Relaxed crystal structures

ZrTe (P-6m2), relaxed in r2SCAN:
{"group": "P-6m2", "cell": {"a": 3.806, "c": 3.869}, "sites": [["Zr", "1a", 0, 0, 0], ["Te", "1d", "1/3", "2/3", 0.5]]}

ZrS (Fm-3m), relaxed in r2SCAN:
{"group": "Fm-3m", "cell": {"a": 5.224}, "sites": [["Zr", "4a", 0, 0, 0], ["S", "4b", 0.5, 0.5, 0.5]]}

ZrS (P-6m2), relaxed in r2SCAN:
{"group": "P-6m2", "cell": {"a": 3.455, "c": 3.462}, "sites": [["Zr", "1a", 0, 0, 0], ["S", "1d", "1/3", "2/3", 0.5]]}

ZrTiN2 (R-3m), relaxed in r2SCAN:
{"group": "R-3m", "cell": {"a": 3.129, "c": 15.261}, "sites": [["Zr", "3a", 0, 0, 0], ["Ti", "3b", 0, 0, 0.5], ["N", "6c", 0, 0, 0.2445]]}

ZrH2 (I4/mmm), relaxed in r2SCAN:
{"group": "I4/mmm", "cell": {"a": 3.521, "c": 4.433}, "sites": [["Zr", "2a", 0, 0, 0], ["H", "4d", 0, 0.5, 0.25]]}

YZrN2 (R-3m), relaxed in r2SCAN:
{"group": "R-3m", "cell": {"a": 3.326, "c": 16.473}, "sites": [["Zr", "3a", 0, 0, 0], ["Y", "3b", 0, 0, 0.5], ["N", "6c", 0, 0, 0.2564]]}

ScZrN2 (I41/amd), relaxed in r2SCAN:
{"group": "I4_1/amd", "origin": 1, "cell": {"a": 4.535, "c": 9.092}, "sites": [["Zr", "4a", 0, 0, 0], ["Sc", "4b", 0, 0, 0.5], ["N", "8e", 0, 0, 0.2512]]}
